Relaxed surfaces of Cu2O3 (Fdd2)

Miller indices refer to the conventional cell with roughly a = 11.8 Å, b = 9.6 Å, c = 3.4 Å. A slab's termination, or an adsorbate's site, needn't be the most stable one. Unless it was free, the lattice is the bulk crystal's, which may come from another functional.

A (111) slab (32 Cu and 48 O atoms), relaxed in r2SCAN with the first 34 atoms held:
80
Lattice="7.6276 0 0 -1.6154 8.213 0 0 0 26.6556" pbc="T T F"
O 3.814 2.978 11.325
Cu 1.236 3.674 11.293
O -0.808 7.084 11.325
Cu 4.242 7.78 11.293
O 2.959 0.183 11.493
O 5.965 4.289 11.493
Cu 1.176 0.564 11.781
Cu 6.391 2.502 11.834
Cu 4.182 4.67 11.781
Cu 1.77 6.609 11.834
O 6.988 0.788 12.163
O 2.367 4.894 12.163
O 1.663 2.256 12.433
O 4.669 6.363 12.433
Cu 3.445 2.229 12.91
Cu -1.176 6.336 12.91
O 5.261 2.375 13.328
O 0.639 6.481 13.328
O 0 4.063 13.672
O 3.006 8.17 13.672
Cu 5.858 1.014 14.422
Cu 1.236 5.12 14.422
O 0.808 0.318 14.454
O 3.814 4.425 14.454
O 2.959 1.63 14.622
O 5.965 5.736 14.622
Cu 1.176 2.011 14.91
Cu 4.182 6.117 14.91
Cu 6.391 3.949 14.963
Cu 1.77 8.056 14.963
O 6.988 2.234 15.292
O 2.367 6.341 15.292
O 1.663 3.703 15.562
O 4.669 7.809 15.562
O 0.228 3.137 6.925
O -0.07 1.842 7.059
O 3.07 6.114 7.714
O 5.378 7.907 8.023
O 3.821 1.572 8.176
Cu 1.266 2.382 8.226
Cu 4.753 6.18 8.229
O -1.043 5.813 8.259
Cu 6.243 1.269 8.468
O 5.849 2.979 8.533
O 1.218 7.128 8.623
Cu -0.505 7.515 8.605
Cu 4.127 3.236 8.751
O 2.362 3.668 8.924
Cu 1.833 5.458 8.855
O 1.639 0.935 9.301
O 4.617 4.841 9.422
Cu 3.458 0.748 9.736
Cu 6.453 4.833 9.806
O 5.301 0.859 10.103
O 0.615 5.057 10.217
O -0.003 2.638 10.535
O 3.016 6.712 10.557
Cu -1.184 7.702 15.997
Cu 3.46 3.723 16.057
O 5.289 3.857 16.476
O 0.599 7.945 16.479
O 4.622 1.413 16.848
O 0.009 5.509 16.875
O 3.589 6.031 17.421
Cu 5.887 2.456 17.572
Cu 1.186 6.611 17.64
O 3.058 3.215 17.813
O 5.866 7.098 17.767
Cu 3.296 1.413 18.044
Cu 4.04 7.649 17.987
Cu 6.378 5.277 18.129
Cu 1.27 3.431 18.401
Cu 0.597 0.415 18.532
O -0.571 3.573 18.496
O 2.238 7.906 18.51
O 6.39 1.017 18.566
O 1.619 5.237 18.828
Cu 3.43 5.135 18.944
O 1.717 1.68 19.035
O 5.093 5.04 19.364

A (310) slab (24 Cu and 36 O atoms), relaxed in r2SCAN:
60
Lattice="3.4472 0 0 0 15.5439 0 0 0 24.9366" pbc="T T F"
O 0.196 13.249 7.49
O 0.183 1.626 7.63
O 0.737 14.495 7.616
O 1.007 4.276 7.749
O 1.094 9.717 7.845
Cu 2.234 8.359 7.882
O 0.052 6.985 7.963
Cu 2.8 5.161 8.226
Cu 1.375 2.653 8.502
Cu 3.125 0.218 8.655
Cu 1.46 13.276 8.849
Cu 0.578 10.216 9.521
O 1.907 1.228 9.579
O 2.894 8.793 9.595
O 1.827 11.619 9.603
O 2.523 3.571 9.727
O 1.784 5.985 9.718
O 2.7 14.326 9.741
Cu 0.539 7.318 9.773
Cu 2.994 2.116 10.834
Cu 1.331 4.563 10.756
O 0.06 10.519 11.296
Cu 2.214 11.874 11.413
O 1.098 13.278 11.4
O 1.003 7.894 11.489
Cu 2.209 14.685 11.501
O 0.013 0.514 11.663
O 0.883 3.086 11.746
O 0.197 5.528 11.731
Cu 3.107 8.945 12.274
Cu 1.383 6.488 12.663
O 1.92 9.906 13.206
O 2.606 12.347 13.19
O 1.737 14.92 13.274
Cu 0.485 0.749 13.436
O 2.726 7.539 13.448
O 2.822 2.155 13.537
Cu 0.491 3.56 13.524
O 1.784 4.914 13.64
Cu 1.27 13.318 14.102
Cu 3.054 10.871 14.181
O 0.976 1.108 15.196
Cu 2.263 8.116 15.164
O 0.061 9.448 15.218
O 0.8 11.863 15.209
O 0.104 3.815 15.333
O 1.171 6.641 15.341
Cu 2.302 5.218 15.415
O 0.183 14.206 15.358
Cu 3.184 2.158 16.088
Cu 1.401 15.216 16.281
Cu 3.098 12.781 16.435
Cu 1.076 10.273 16.71
O 1.776 8.449 16.973
O 2.817 5.717 17.092
Cu 0.51 7.075 17.055
O 2.731 11.158 17.188
O 2.461 0.938 17.321
O 1.907 13.808 17.306
O 1.92 2.185 17.447

A (111) slab (16 Cu and 24 O atoms), relaxed in r2SCAN with the first 17 atoms held:
40
Lattice="5.0892 0 0 0.5838 6.1548 0 0 0 26.3112" pbc="T T F"
Cu 1.979 4.982 10.949
O 0.434 1.318 10.981
O 3.194 2.279 11.149
Cu 3.939 0.616 11.437
Cu 4.384 3.679 11.49
O 5.415 5.174 11.818
O 2.287 0.009 12.089
Cu 1.256 1.463 12.566
O 5.155 2.842 12.983
O 2.395 3.755 13.328
O 4.355 0.464 14.11
Cu 0.811 4.128 14.077
O 2.027 1.425 14.277
Cu 3.217 2.824 14.619
Cu 3.356 5.916 14.566
O 4.248 4.319 14.947
O 1.703 5.309 15.218
O 4.079 5.069 7.235
Cu 2.466 0.221 7.739
O 1.652 1.915 7.844
O 4.322 2.946 8.177
Cu 5.097 1.38 8.38
Cu 5.308 4.413 8.384
O 1.295 5.852 8.355
O 3.532 0.858 9.082
Cu 2.488 2.378 9.429
O 1.234 3.695 9.818
O 3.554 4.595 10.199
Cu 0.091 0.623 15.7
O 3.977 1.986 16.12
O 1.214 2.892 16.49
O 3.702 5.63 17.041
Cu 4.725 3.252 17.243
O 0.842 0.562 17.459
Cu 2.157 4.998 17.663
Cu 2.074 1.956 17.759
O 3.078 3.46 18.12
O 0.535 4.443 18.376
Cu 4.615 5.94 18.531
O 3.034 1.095 19.018

A (311) slab (40 Cu and 60 O atoms), relaxed in r2SCAN with the first 40 atoms held:
100
Lattice="7.8733 0 0 -2.264 9.9234 0 0 0 26.6171" pbc="T T F"
O 2.919 4.354 11.37
O 1.787 9.316 11.37
O 0.322 4.029 11.484
O 5.452 4.223 11.543
O -0.81 8.99 11.484
O 4.32 9.185 11.543
Cu 5.426 0.621 11.673
Cu 4.294 5.583 11.673
O 4.259 2.05 12.021
O 3.127 7.012 12.021
O 6.856 1.712 12.088
O 5.724 6.673 12.088
O 1.516 1.912 12.17
O 0.384 6.874 12.17
Cu 0.357 0.805 12.97
Cu 5.134 3.307 13.049
Cu 1.198 3.464 13.007
Cu -0.775 5.767 12.97
Cu 4.002 8.269 13.049
Cu 0.066 8.426 13.007
O 1.787 0.073 13.879
O 0.655 5.035 13.879
O 5.931 4.71 13.992
O 4.799 9.671 13.992
O 3.188 4.904 14.052
O 2.056 9.866 14.052
Cu 3.162 1.302 14.182
Cu 2.03 6.264 14.182
O 1.995 2.731 14.53
O 0.863 7.693 14.53
O 4.592 2.393 14.596
O 3.459 7.354 14.596
O 7.125 2.593 14.679
O 5.993 7.555 14.679
Cu 5.967 1.486 15.479
Cu 6.807 4.145 15.515
Cu 4.835 6.448 15.479
Cu 5.675 9.107 15.515
Cu 2.87 3.988 15.558
Cu 1.738 8.95 15.558
O 4.587 1.623 7.336
O 3.455 6.585 7.336
O 2.842 0.028 7.356
O 1.71 4.99 7.356
O 5.227 4.335 7.84
O 4.095 9.296 7.84
Cu 3.416 4.749 7.854
Cu 2.284 9.711 7.854
Cu 2.754 1.634 8.05
Cu 1.622 6.596 8.05
Cu 5.83 2.625 8.241
Cu 4.698 7.587 8.241
O 2.821 3.293 8.848
O -0.512 3.493 8.835
O 1.689 8.255 8.848
O -1.644 8.455 8.835
Cu 7.713 0.168 8.865
Cu 6.581 5.129 8.865
O 1.376 1.043 9.379
O 6.533 1.409 9.436
O 0.244 6.005 9.379
O 5.401 6.37 9.436
O 3.871 1.203 9.805
O 2.739 6.164 9.805
Cu 2.612 0.134 10.504
Cu -0.493 2.655 10.53
Cu 3.52 2.815 10.51
Cu 1.48 5.096 10.504
Cu -1.625 7.617 10.53
Cu 2.388 7.777 10.51
O 2.051 0.607 16.342
O 0.919 5.569 16.342
O 7.405 0.763 16.391
O 6.273 5.724 16.391
O 4.807 0.409 16.505
O 3.675 5.371 16.505
Cu 0.937 1.97 16.625
Cu -0.195 6.931 16.625
O 2.373 3.064 17.132
O 1.241 8.026 17.132
O -0.2 3.377 17.178
O -1.332 8.339 17.178
O 5.041 3.33 17.457
O 3.909 8.291 17.457
Cu 0.845 4.717 17.924
Cu -0.287 9.679 17.924
Cu 5.766 0.021 18.073
Cu 3.716 2.193 18.055
Cu 4.634 4.982 18.073
Cu 2.584 7.154 18.055
Cu 6.473 2.539 18.356
Cu 5.341 7.501 18.356
O 2.688 1 18.877
O 1.556 5.962 18.877
O 5.126 1.499 18.994
O 3.994 6.461 18.994
O -0.168 1.288 19.075
O -1.3 6.25 19.075
O 7.067 0.161 19.44
O 5.935 5.123 19.44

A (001) slab (24 Cu and 36 O atoms), relaxed in r2SCAN with the first 23 atoms held:
60
Lattice="7.6276 0 0 1.6154 7.4546 0 0 0 24.4817" pbc="T T F"
O 5.477 1.12 10.517
O 3.766 6.335 10.517
O 0.808 3.727 10.677
Cu 7.259 1.345 10.939
Cu 1.984 6.11 10.939
O 1.447 1.388 11.379
O 7.796 6.067 11.379
O 4.622 3.727 11.538
Cu 2.044 3.082 11.801
Cu 7.199 4.372 11.801
O 6.773 2.607 12.241
O 2.47 4.847 12.241
O 3.814 0 12.4
Cu 4.99 2.382 12.663
Cu 4.253 5.072 12.663
O 3.175 2.339 13.103
O 6.068 5.115 13.103
O 0 0 13.262
Cu 2.578 0.645 13.524
Cu 6.665 6.809 13.524
O 5.477 1.12 13.964
O 3.766 6.335 13.964
O 0.808 3.727 14.124
O 8.165 7.328 6.354
Cu 7.608 1.095 7.131
O 7.466 6.703 7.306
O 1.502 1.661 7.715
O 8.236 4.234 7.665
O 6.32 2.133 7.837
O 4.709 3.767 8.156
Cu 6.515 3.944 8.152
Cu 8.761 5.909 8.358
Cu 1.879 3.207 8.492
Cu 4.611 1.995 8.67
O 3.9 0.178 8.922
O 2.51 4.856 9.005
Cu 4.27 5.067 9.331
O 6.118 5.213 9.527
O 3.052 2.35 9.597
O 1.605 7.369 9.667
Cu 2.523 0.657 10.048
Cu 6.67 6.858 10.103
Cu 2.007 6.132 14.415
Cu 7.279 1.297 14.518
O 7.794 5.977 14.797
O 1.564 1.379 14.966
O 4.72 3.788 15.006
Cu 2.074 3.169 15.244
Cu 7.119 4.301 15.212
O 2.472 4.896 15.702
O 6.753 2.594 15.77
Cu 4.293 5.194 16.032
Cu 4.934 2.392 16.089
O 7.081 0.236 16.276
Cu 7.187 6.843 16.31
O 6.072 5.347 16.429
O 3.175 2.523 16.541
Cu 2.864 0.747 16.638
O 3.855 6.627 16.969
O 4.677 0.768 17.109

A (011) slab (28 Cu and 42 O atoms), relaxed in r2SCAN with the first 22 atoms held:
70
Lattice="5.0892 0 0 0 11.8745 0 0 0 25.4923" pbc="T T F"
Cu 2.562 0.557 11.03
Cu 0.018 2.411 11.03
O 0.91 0.971 11.819
O 3.454 1.997 11.819
Cu 2.423 3.526 11.896
O 1.233 4.966 11.935
O 3.778 9.877 11.935
Cu 4.968 11.317 11.896
O 3.562 5.937 12.027
O 1.017 8.906 12.027
Cu 1.979 6.495 12.652
Cu 4.523 8.349 12.652
O 0.326 6.908 13.441
O 2.87 7.935 13.441
Cu 4.384 5.38 13.518
Cu 1.839 9.463 13.518
O 2.978 0 13.649
O 0.434 2.969 13.649
O 3.194 3.94 13.557
O 0.649 10.903 13.557
Cu 1.395 0.557 14.274
Cu 3.939 2.411 14.274
O 3.88 10.981 6.878
O 5.074 11.575 7.038
O 2.537 3.166 7.31
Cu 3.7 0.661 7.827
Cu 1.154 2.441 8.066
O 1.966 0.808 8.382
O 4.511 2.128 8.555
Cu 3.507 3.663 8.72
Cu 0.978 11.143 8.668
O 2.376 5.055 8.847
O 4.722 5.925 8.795
O 2.165 8.922 8.787
O 4.944 9.781 8.858
Cu 3.168 6.495 9.487
Cu 0.624 8.329 9.495
O 1.514 6.905 10.247
O 4.047 7.934 10.239
Cu 3.049 9.481 10.245
Cu 0.5 5.372 10.262
O 1.835 10.903 10.324
O 4.148 0.013 10.394
O 1.603 2.933 10.377
O 4.377 3.965 10.358
O 4.814 0.982 15.09
O 2.302 2.024 15.054
Cu 1.272 3.549 15.124
Cu 3.797 11.289 15.139
O 0.03 4.941 15.204
O 2.608 9.856 15.176
O 2.345 5.965 15.26
O 4.931 8.861 15.297
Cu 0.767 6.506 15.901
Cu 3.34 8.316 15.904
O 1.765 0.106 16.664
Cu 3.187 5.402 16.736
O 4.232 6.923 16.721
O 1.7 7.885 16.706
O 2.034 3.953 16.82
Cu 0.708 9.433 16.76
O 4.564 10.852 16.838
Cu 0.237 0.568 17.445
Cu 2.85 2.474 17.617
Cu 0.004 3.425 17.918
Cu 2.701 11.348 18.031
O 1.068 2.011 18.165
O 4.041 4.762 18.167
O 1.699 9.954 18.182
O 3.716 0.981 18.272

A (310) slab (72 Cu and 108 O atoms), relaxed in r2SCAN:
180
Lattice="10.3417 0 0 3.4472 15.5439 0 0 0 24.9366" pbc="T T F"
O 10.134 2.263 7.435
O 6.671 2.308 7.461
O 3.214 2.361 7.473
O 8.742 11.473 7.492
O 9.592 1.017 7.566
O 2.686 1.107 7.57
O 6.099 1.073 7.576
O 3.256 13.884 7.625
O 9.958 13.941 7.565
O 6.642 13.99 7.619
Cu 7.866 6.123 7.734
O 2.576 11.207 7.666
O 5.832 11.326 7.658
O 2.289 5.625 7.802
O 9.578 5.677 7.756
O 6.043 5.878 7.752
Cu 11.482 6.953 7.789
Cu 4.954 7.357 7.874
O 10.483 8.513 7.868
O 6.564 8.618 7.896
Cu 11.65 9.928 7.938
O 3.557 8.591 8.003
Cu 7.457 10.299 7.976
Cu 4.287 10.337 8.154
Cu 12.401 12.818 8.455
Cu 5.487 12.923 8.49
Cu 8.705 12.963 8.45
Cu 3.748 15.316 8.631
Cu 10.584 15.299 8.587
Cu 7.16 15.397 8.643
Cu 8.883 2.236 8.802
Cu 1.948 2.286 8.828
Cu 5.42 2.294 8.832
O 4.058 6.662 9.438
Cu 2.885 5.279 9.482
Cu 9.895 5.275 9.52
O 7.542 6.763 9.512
O 8.568 9.576 9.476
O 11.804 14.256 9.476
O 1.604 3.913 9.637
O 8.585 3.91 9.558
O 5.089 3.955 9.599
Cu 6.331 5.354 9.564
O 10.951 6.76 9.618
Cu 9.814 8.217 9.632
O 4.969 14.331 9.581
O 8.363 14.379 9.599
O 0.734 1.212 9.716
O 7.627 1.184 9.674
O 4.151 1.277 9.723
Cu 6.472 8.263 9.72
O 12.131 9.489 9.714
O 5.198 9.592 9.744
O 11.256 11.913 9.669
Cu 3.02 8.151 9.76
O 4.389 11.987 9.752
O 7.703 12.029 9.758
Cu 8.973 10.979 10.611
Cu 12.47 10.964 10.712
Cu 5.612 11.019 10.762
Cu 3.881 13.436 10.814
Cu 10.754 13.379 10.752
Cu 7.306 13.479 10.857
O 9.234 2.21 11.349
O 3.402 5.039 11.283
O 6.889 5.031 11.29
O 10.302 5.024 11.315
Cu 8.098 0.814 11.431
O 2.328 2.258 11.426
O 5.785 2.259 11.372
Cu 8.153 3.642 11.357
Cu 1.233 3.672 11.445
Cu 4.678 3.673 11.398
O 9.367 7.651 11.394
Cu 1.203 0.866 11.496
Cu 4.645 0.878 11.476
O 2.535 7.612 11.483
O 6.042 7.668 11.452
O 10.139 10 11.541
O 3.394 15.03 11.627
O 10.286 14.987 11.586
O 3.272 10.024 11.715
O 6.788 10.064 11.702
O 9.435 12.412 11.68
O 12.88 12.462 11.69
O 6.817 15.07 11.661
O 6 12.497 11.769
Cu 3.873 6.59 12.261
Cu 7.341 6.598 12.256
Cu 10.688 6.598 12.279
Cu 2.094 9.031 12.63
Cu 5.625 9.065 12.628
Cu 9.01 9.052 12.558
O 7.724 3.153 13.105
O 5.128 0.612 13.24
O 8.538 0.58 13.214
O 0.814 3.231 13.211
O 4.266 3.177 13.16
O 5.04 5.586 13.164
O 8.5 5.594 13.179
O 1.66 0.654 13.289
O 1.488 5.666 13.312
O 4.309 8.015 13.412
O 7.752 7.987 13.435
O 11.054 8.002 13.434
Cu 2.953 11.981 13.448
Cu 6.372 14.832 13.443
Cu 9.828 14.772 13.378
Cu 13.258 14.771 13.394
O 11.988 10.625 13.542
Cu 6.416 12.008 13.516
Cu 9.86 11.958 13.453
O 4.06 13.393 13.484
O 7.504 13.435 13.531
O 10.949 13.377 13.458
O 5.173 10.614 13.624
O 8.597 10.599 13.56
Cu 9.028 2.172 14.019
Cu 5.607 2.207 14.054
Cu 2.134 2.261 14.123
Cu 7.328 4.63 14.114
Cu 3.871 4.666 14.156
Cu 10.685 4.674 14.258
O 9.423 3.621 15.12
O 6.109 3.655 15.124
O 6.926 6.052 15.146
Cu 4.767 7.486 15.134
O 12.761 14.379 15.148
O 2.643 3.728 15.195
O 3.536 6.146 15.151
Cu 8.199 7.384 15.161
Cu 11.516 7.427 15.204
O 2.319 8.879 15.214
O 3.332 11.722 15.248
O 9.362 14.423 15.156
O 5.899 14.459 15.199
O 6.688 1.314 15.297
O 10.086 1.273 15.276
Cu 8.063 10.3 15.31
Cu 11.595 10.356 15.329
O 6.833 11.723 15.304
O 10.279 11.705 15.273
O 3.191 1.382 15.389
O 10.271 6.076 15.382
O 9.269 8.883 15.361
Cu 4.617 10.363 15.407
O 5.79 8.983 15.467
Cu 3.676 13.362 16.045
Cu 10.59 13.359 16.045
Cu 7.153 13.394 16.063
Cu 5.471 0.318 16.241
Cu 8.882 0.259 16.231
Cu 1.967 0.345 16.283
Cu 7.209 2.722 16.387
Cu 10.434 2.688 16.422
Cu 3.78 2.818 16.416
Cu 6.001 5.296 16.724
Cu 9.179 5.347 16.903
Cu 3.014 5.707 16.913
O 5.291 7.048 16.893
O 8.296 7.034 16.99
O 1.847 7.125 16.964
Cu 6.693 8.281 17.016
Cu 2.836 8.689 17.06
Cu 9.594 9.509 17.141
O 7.777 9.766 17.129
O 3.99 10.011 17.073
O 11.308 9.956 17.1
O 7.555 4.317 17.221
O 4.288 4.432 17.205
O 1.351 1.711 17.302
O 4.969 1.747 17.25
O 8.368 1.663 17.259
O 4.371 14.576 17.294
O 7.876 14.607 17.304
O 11.299 14.554 17.305
O 10.477 4.182 17.375
O 4.936 13.338 17.407
O 11.835 13.304 17.418
O 8.418 13.358 17.422
